Relaxed surfaces of Zr3Ni5Pd4 (C2/m)

Miller indices refer to the conventional cell with roughly a = 9.5 Å, b = 5.5 Å, c = 7.3 Å, beta = 115.6°. A slab's termination, or an adsorbate's site, needn't be the most stable one. Unless it was free, the lattice is the bulk crystal's, which may come from another functional.

A (001) slab (10 Ni, 8 Pd and 6 Zr atoms), relaxed in RPBE with the first 12 atoms held:
24
Lattice="5.5133 0 0 -2.6992 4.8073 0 0 0 26.3983" pbc="T T F"
Pd 4.184 0.778 6.296
Ni 1.415 0.7 6.393
Ni 2.896 3.231 6.393
Zr 0.037 3.206 6.47
Pd 1.553 2.318 8.522
Zr -2.612 4.756 8.471
Ni 2.861 0.006 8.6
Ni 4.21 2.31 8.6
Pd 1.484 0.745 10.836
Ni 4.241 0.745 10.836
Zr 0.135 3.149 10.836
Pd 2.891 3.149 10.836
Ni 0.111 1.478 13.061
Ni 1.58 3.987 13.061
Zr 2.865 1.55 13.176
Pd -1.278 3.975 13.16
Pd 4.359 0.676 15.299
Ni 1.493 0.687 15.374
Zr 0.21 3.104 15.365
Ni 2.946 3.169 15.374
Zr 2.896 1.532 17.448
Ni -1.171 3.913 17.461
Pd 0.167 1.53 17.683
Pd 1.562 3.913 17.683

A (001) slab with H added as an adsorbate (1 H, 30 Ni, 24 Pd and 18 Zr atoms), relaxed in RPBE with the first 36 atoms held:
73
Lattice="-8.2124 4.8073 0 -0.1149 -9.6147 0 0 0 26.3983" pbc="T T F"
Pd -4.064 -5.705 6.208
Pd -8.156 -3.278 6.208
Pd -2.643 -3.278 6.208
Pd -6.763 -0.898 6.208
Pd -1.25 -0.898 6.208
Pd -5.342 1.529 6.208
Ni -1.281 -5.705 6.429
Zr -5.428 -3.277 6.436
Ni -3.98 -0.898 6.429
Zr -8.127 1.53 6.436
Zr -2.614 1.53 6.436
Ni -6.679 3.91 6.429
Ni -2.677 -6.446 8.511
Ni -6.831 -4.124 8.511
Ni -1.318 -4.124 8.511
Zr -8.116 -1.704 8.529
Zr -2.602 -1.704 8.529
Ni -5.377 -1.639 8.511
Ni -4.017 0.683 8.511
Zr -5.301 3.103 8.529
Ni -8.076 3.168 8.511
Pd -3.963 -4.135 8.587
Pd -6.662 0.673 8.587
Pd -1.149 0.673 8.587
Pd -1.398 -5.636 10.735
Zr -5.461 -3.258 10.69
Pd -4.097 -0.829 10.735
Zr -8.16 1.549 10.69
Zr -2.647 1.549 10.69
Pd -6.797 3.979 10.735
Ni -4.046 -5.625 10.836
Ni -8.217 -3.333 10.836
Ni -2.704 -3.333 10.836
Ni -6.745 -0.818 10.836
Ni -1.232 -0.818 10.836
Ni -5.403 1.475 10.836
Pd -2.733 -6.472 13.046
Pd -6.838 -4.065 13.044
Ni -4.085 -4.063 13.039
Pd -1.323 -4.064 13.046
Pd -5.431 -1.662 13.044
Ni -6.784 0.744 13.039
Ni -1.271 0.744 13.039
Zr -8.19 -1.66 13.059
Zr -2.678 -1.659 13.061
Pd -4.024 0.748 13.051
Pd -8.136 3.142 13.051
Zr -5.378 3.148 13.061
Ni -1.41 -7.298 15.291
Ni -5.472 -4.805 15.286
Ni -4.117 -2.491 15.286
Ni -8.167 -0.005 15.291
Ni -2.652 0.004 15.289
Ni -6.815 2.31 15.289
Pd -4.056 -7.293 15.382
Zr -2.734 -4.854 15.382
Pd -6.763 -2.496 15.362
Pd -1.255 -2.508 15.382
Zr -5.425 -0.047 15.407
Zr -8.128 4.753 15.407
Zr -8.253 -1.623 17.419
Zr -2.782 -1.576 17.414
Zr -5.501 3.197 17.414
Ni -2.736 -6.386 17.496
Ni -6.928 -4.113 17.499
Ni -1.4 -4.103 17.496
Pd -4.181 -4.007 17.549
Ni -5.434 -1.56 17.499
Ni -4.104 0.713 17.499
Ni -8.145 3.23 17.499
Pd -6.841 0.776 17.584
Pd -1.327 0.777 17.584
H -1.805 -5.398 18.475

A (001) slab with H added as an adsorbate (1 H, 30 Ni, 24 Pd and 18 Zr atoms), relaxed in RPBE with the first 36 atoms held:
73
Lattice="-8.2124 4.8073 0 -0.1149 -9.6147 0 0 0 26.3983" pbc="T T F"
Pd -4.064 -5.705 6.208
Pd -8.156 -3.278 6.208
Pd -2.643 -3.278 6.208
Pd -6.763 -0.898 6.208
Pd -1.25 -0.898 6.208
Pd -5.342 1.529 6.208
Ni -1.281 -5.705 6.429
Zr -5.428 -3.277 6.436
Ni -3.98 -0.898 6.429
Zr -8.127 1.53 6.436
Zr -2.614 1.53 6.436
Ni -6.679 3.91 6.429
Ni -2.677 -6.446 8.511
Ni -6.831 -4.124 8.511
Ni -1.318 -4.124 8.511
Zr -8.116 -1.704 8.529
Zr -2.602 -1.704 8.529
Ni -5.377 -1.639 8.511
Ni -4.017 0.683 8.511
Zr -5.301 3.103 8.529
Ni -8.076 3.168 8.511
Pd -3.963 -4.135 8.587
Pd -6.662 0.673 8.587
Pd -1.149 0.673 8.587
Pd -1.398 -5.636 10.735
Zr -5.461 -3.258 10.69
Pd -4.097 -0.829 10.735
Zr -8.16 1.549 10.69
Zr -2.647 1.549 10.69
Pd -6.797 3.979 10.735
Ni -4.046 -5.625 10.836
Ni -8.217 -3.333 10.836
Ni -2.704 -3.333 10.836
Ni -6.745 -0.818 10.836
Ni -1.232 -0.818 10.836
Ni -5.403 1.475 10.836
Pd -2.734 -6.472 13.045
Pd -6.838 -4.064 13.046
Ni -4.086 -4.063 13.041
Pd -1.323 -4.062 13.045
Pd -5.432 -1.663 13.046
Ni -6.785 0.744 13.04
Pd -4.025 0.746 13.048
Ni -1.271 0.744 13.04
Pd -8.135 3.144 13.048
Zr -8.192 -1.659 13.061
Zr -2.68 -1.658 13.062
Zr -5.379 3.149 13.062
Ni -1.416 -7.296 15.296
Ni -5.467 -4.8 15.294
Ni -4.119 -2.497 15.294
Ni -8.172 -0.001 15.296
Ni -2.652 0.011 15.29
Ni -6.821 2.307 15.29
Pd -4.067 -7.293 15.376
Zr -2.734 -4.854 15.371
Pd -6.768 -2.493 15.364
Pd -1.26 -2.497 15.376
Zr -5.426 -0.05 15.41
Zr -8.126 4.755 15.41
Zr -8.249 -1.626 17.418
Zr -2.777 -1.567 17.411
Zr -5.507 3.188 17.411
Ni -2.724 -6.376 17.493
Ni -6.912 -4.115 17.498
Ni -1.402 -4.118 17.493
Ni -5.424 -1.573 17.498
Ni -4.106 0.711 17.499
Ni -8.144 3.232 17.499
Pd -1.437 -8.826 17.589
Pd -4.149 -4.026 17.587
Pd -6.848 0.767 17.589
H -2.551 -4.961 18.409

A (001) slab with H added as an adsorbate (1 H, 30 Ni, 24 Pd and 18 Zr atoms), relaxed in RPBE with the first 36 atoms held:
73
Lattice="-8.2124 4.8073 0 -0.1149 -9.6147 0 0 0 26.3983" pbc="T T F"
Pd -4.143 -4.029 6.296
Pd -6.842 0.778 6.296
Pd -1.329 0.778 6.296
Ni -2.732 -6.384 6.393
Ni -6.913 -4.107 6.393
Ni -1.399 -4.107 6.393
Ni -5.431 -1.576 6.393
Ni -4.099 0.7 6.393
Ni -8.131 3.231 6.393
Zr -0.078 -6.409 6.47
Zr -2.777 -1.602 6.47
Zr -5.476 3.206 6.47
Zr -2.727 -4.858 8.471
Pd -6.774 -2.489 8.522
Pd -1.261 -2.489 8.522
Zr -5.426 -0.051 8.471
Pd -3.96 2.318 8.522
Zr -8.125 4.756 8.471
Ni -1.418 -7.305 8.6
Ni -5.466 -4.802 8.6
Ni -4.117 -2.497 8.6
Ni -8.166 0.006 8.6
Ni -2.652 0.006 8.6
Ni -6.817 2.31 8.6
Pd -2.737 -6.466 10.836
Pd -6.843 -4.062 10.836
Ni -4.087 -4.062 10.836
Pd -1.33 -4.062 10.836
Zr -8.193 -1.659 10.836
Pd -5.436 -1.659 10.836
Zr -2.68 -1.659 10.836
Ni -6.786 0.745 10.836
Pd -4.029 0.745 10.836
Ni -1.272 0.745 10.836
Pd -8.135 3.149 10.836
Zr -5.379 3.149 10.836
Ni -4.049 -5.628 13.061
Ni -8.217 -3.332 13.064
Ni -2.703 -3.329 13.061
Ni -6.746 -0.819 13.064
Ni -1.234 -0.82 13.063
Ni -5.403 1.477 13.063
Pd -6.906 -5.638 13.16
Pd -1.397 -5.637 13.16
Zr -5.461 -3.258 13.166
Pd -4.093 -0.832 13.16
Zr -8.16 1.55 13.167
Zr -2.647 1.549 13.167
Pd -1.271 -8.936 15.303
Pd -3.965 -4.134 15.295
Zr -8.116 -1.703 15.336
Pd -6.671 0.676 15.303
Ni -2.676 -6.445 15.383
Ni -6.837 -4.122 15.381
Ni -1.318 -4.125 15.383
Zr -2.606 -1.702 15.368
Ni -5.382 -1.635 15.381
Ni -4.024 0.686 15.374
Zr -5.305 3.106 15.368
Ni -8.082 3.173 15.374
Zr -5.405 -3.291 17.435
Zr -2.648 1.511 17.44
Zr -8.127 1.569 17.44
Ni -6.797 -5.692 17.468
Ni -1.278 -5.707 17.471
Ni -3.993 -0.902 17.468
Pd -4.059 -5.71 17.68
Pd -8.158 -3.285 17.686
Pd -2.636 -3.28 17.68
Pd -6.758 -0.893 17.686
Pd -1.264 -0.888 17.687
Pd -5.358 1.537 17.687
H -0.122 -6.383 18.511

A (001) slab with CO added as an adsorbate (1 C, 30 Ni, 1 O, 24 Pd and 18 Zr atoms), relaxed in RPBE with the first 36 atoms held:
74
Lattice="-8.2124 4.8073 0 -0.1149 -9.6147 0 0 0 26.3983" pbc="T T F"
Pd -4.064 -5.705 6.208
Pd -8.156 -3.278 6.208
Pd -2.643 -3.278 6.208
Pd -6.763 -0.898 6.208
Pd -1.25 -0.898 6.208
Pd -5.342 1.529 6.208
Ni -1.281 -5.705 6.429
Zr -5.428 -3.277 6.436
Ni -3.98 -0.898 6.429
Zr -8.127 1.53 6.436
Zr -2.614 1.53 6.436
Ni -6.679 3.91 6.429
Ni -2.677 -6.446 8.511
Ni -6.831 -4.124 8.511
Ni -1.318 -4.124 8.511
Zr -8.116 -1.704 8.529
Zr -2.602 -1.704 8.529
Ni -5.377 -1.639 8.511
Ni -4.017 0.683 8.511
Zr -5.301 3.103 8.529
Ni -8.076 3.168 8.511
Pd -3.963 -4.135 8.587
Pd -6.662 0.673 8.587
Pd -1.149 0.673 8.587
Pd -1.398 -5.636 10.735
Zr -5.461 -3.258 10.69
Pd -4.097 -0.829 10.735
Zr -8.16 1.549 10.69
Zr -2.647 1.549 10.69
Pd -6.797 3.979 10.735
Ni -4.046 -5.625 10.836
Ni -8.217 -3.333 10.836
Ni -2.704 -3.333 10.836
Ni -6.745 -0.818 10.836
Ni -1.232 -0.818 10.836
Ni -5.403 1.475 10.836
Zr -5.492 -6.464 13.049
Ni -4.087 -4.062 13.048
Zr -8.195 -1.661 13.049
Zr -2.675 -1.662 13.046
Ni -6.788 0.746 13.048
Ni -1.273 0.744 13.048
Pd -2.739 -6.472 13.057
Pd -6.839 -4.058 13.057
Pd -1.326 -4.067 13.051
Pd -5.432 -1.665 13.051
Pd -4.022 0.743 13.051
Pd -8.13 3.146 13.051
Ni -1.433 -7.309 15.297
Ni -5.47 -4.788 15.297
Ni -4.11 -2.467 15.306
Ni -8.175 0.002 15.299
Zr -5.454 -0.036 15.336
Ni -2.676 -0.017 15.306
Ni -6.819 2.318 15.299
Zr -2.74 -4.858 15.404
Zr -8.248 -4.849 15.404
Pd -6.763 -2.47 15.389
Pd -1.251 -2.496 15.366
Pd -3.972 2.298 15.389
Zr -0.138 -6.437 17.417
Zr -5.597 -6.344 17.417
Zr -2.695 -1.65 17.43
Ni -2.768 -6.381 17.508
Ni -6.933 -4.078 17.509
Ni -1.409 -4.121 17.501
Ni -5.433 -1.572 17.538
Ni -4.104 0.698 17.538
Ni -8.124 3.245 17.501
Pd -4.14 -4.007 17.592
Pd -6.866 0.791 17.569
Pd -1.348 0.763 17.592
C -5.054 -0.269 18.869
O -5.116 -0.233 20.063

A (001) slab with CO added as an adsorbate (1 C, 30 Ni, 1 O, 24 Pd and 18 Zr atoms), relaxed in RPBE with the first 36 atoms held:
74
Lattice="-8.2124 4.8073 0 -0.1149 -9.6147 0 0 0 26.3983" pbc="T T F"
Pd -4.143 -4.029 6.296
Pd -6.842 0.778 6.296
Pd -1.329 0.778 6.296
Ni -2.732 -6.384 6.393
Ni -6.913 -4.107 6.393
Ni -1.399 -4.107 6.393
Ni -5.431 -1.576 6.393
Ni -4.099 0.7 6.393
Ni -8.131 3.231 6.393
Zr -0.078 -6.409 6.47
Zr -2.777 -1.602 6.47
Zr -5.476 3.206 6.47
Zr -2.727 -4.858 8.471
Pd -6.774 -2.489 8.522
Pd -1.261 -2.489 8.522
Zr -5.426 -0.051 8.471
Pd -3.96 2.318 8.522
Zr -8.125 4.756 8.471
Ni -1.418 -7.305 8.6
Ni -5.466 -4.802 8.6
Ni -4.117 -2.497 8.6
Ni -8.166 0.006 8.6
Ni -2.652 0.006 8.6
Ni -6.817 2.31 8.6
Pd -2.737 -6.466 10.836
Pd -6.843 -4.062 10.836
Ni -4.087 -4.062 10.836
Pd -1.33 -4.062 10.836
Zr -8.193 -1.659 10.836
Pd -5.436 -1.659 10.836
Zr -2.68 -1.659 10.836
Ni -6.786 0.745 10.836
Pd -4.029 0.745 10.836
Ni -1.272 0.745 10.836
Pd -8.135 3.149 10.836
Zr -5.379 3.149 10.836
Ni -4.043 -5.631 13.065
Ni -8.215 -3.341 13.06
Ni -2.698 -3.332 13.065
Ni -6.737 -0.816 13.06
Ni -1.231 -0.823 13.063
Ni -5.399 1.476 13.063
Zr -2.758 -8.064 13.165
Pd -1.392 -5.64 13.16
Zr -5.453 -3.263 13.165
Pd -4.088 -0.834 13.162
Zr -8.16 1.545 13.165
Pd -6.788 3.972 13.162
Pd -3.955 -4.14 15.302
Zr -8.096 -1.716 15.32
Pd -6.669 0.683 15.3
Pd -1.161 0.672 15.3
Zr -5.41 -6.509 15.366
Ni -2.64 -6.438 15.414
Ni -1.306 -4.159 15.413
Ni -6.838 -4.131 15.376
Zr -2.601 -1.711 15.366
Ni -5.375 -1.63 15.375
Ni -4.014 0.696 15.376
Ni -8.086 3.159 15.376
Zr -5.413 -3.287 17.442
Ni -3.989 -0.885 17.459
Zr -2.644 1.522 17.459
Zr -8.135 1.56 17.459
Ni -6.695 3.912 17.459
Ni -1.368 -5.654 17.623
Pd -8.146 -3.295 17.642
Pd -6.744 -0.9 17.642
Pd -4.106 -5.696 17.692
Pd -2.673 -3.247 17.693
Pd -1.262 -0.885 17.681
Pd -5.36 1.533 17.681
C -1.441 -5.604 19.388
O -1.43 -5.6 20.553

A (001) slab with CO added as an adsorbate (1 C, 30 Ni, 1 O, 24 Pd and 18 Zr atoms), relaxed in RPBE with the first 36 atoms held:
74
Lattice="-8.2124 4.8073 0 -0.1149 -9.6147 0 0 0 26.3983" pbc="T T F"
Pd -4.064 -5.705 6.208
Pd -8.156 -3.278 6.208
Pd -2.643 -3.278 6.208
Pd -6.763 -0.898 6.208
Pd -1.25 -0.898 6.208
Pd -5.342 1.529 6.208
Ni -1.281 -5.705 6.429
Zr -5.428 -3.277 6.436
Ni -3.98 -0.898 6.429
Zr -8.127 1.53 6.436
Zr -2.614 1.53 6.436
Ni -6.679 3.91 6.429
Ni -2.677 -6.446 8.511
Ni -6.831 -4.124 8.511
Ni -1.318 -4.124 8.511
Zr -8.116 -1.704 8.529
Zr -2.602 -1.704 8.529
Ni -5.377 -1.639 8.511
Ni -4.017 0.683 8.511
Zr -5.301 3.103 8.529
Ni -8.076 3.168 8.511
Pd -3.963 -4.135 8.587
Pd -6.662 0.673 8.587
Pd -1.149 0.673 8.587
Pd -1.398 -5.636 10.735
Zr -5.461 -3.258 10.69
Pd -4.097 -0.829 10.735
Zr -8.16 1.549 10.69
Zr -2.647 1.549 10.69
Pd -6.797 3.979 10.735
Ni -4.046 -5.625 10.836
Ni -8.217 -3.333 10.836
Ni -2.704 -3.333 10.836
Ni -6.745 -0.818 10.836
Ni -1.232 -0.818 10.836
Ni -5.403 1.475 10.836
Ni -1.384 -8.867 13.047
Pd -2.731 -6.472 13.045
Pd -6.835 -4.062 13.05
Ni -4.083 -4.061 13.043
Pd -1.323 -4.065 13.05
Pd -5.43 -1.664 13.047
Ni -6.786 0.741 13.046
Pd -4.021 0.745 13.046
Zr -8.19 -1.66 13.059
Zr -2.677 -1.658 13.06
Pd -8.136 3.144 13.053
Zr -5.381 3.146 13.058
Ni -1.409 -7.297 15.299
Ni -5.458 -4.791 15.291
Ni -4.114 -2.488 15.295
Ni -8.183 0.009 15.328
Ni -2.64 0.005 15.292
Ni -6.818 2.305 15.295
Pd -4.067 -7.294 15.363
Zr -2.731 -4.858 15.383
Pd -6.772 -2.481 15.369
Pd -1.263 -2.509 15.385
Zr -5.418 -0.045 15.404
Zr -8.115 4.75 15.411
Zr -8.247 -1.598 17.435
Zr -2.753 -1.57 17.435
Zr -5.483 3.203 17.416
Ni -2.712 -6.393 17.458
Ni -6.898 -4.101 17.494
Ni -5.402 -1.571 17.492
Ni -4.068 0.711 17.488
Ni -8.114 3.229 17.497
Pd -1.413 -8.819 17.591
Pd -4.144 -4.02 17.56
Pd -6.778 0.779 17.602
Ni -1.281 -3.981 17.651
C -1.148 -3.895 19.405
O -1.116 -3.874 20.569
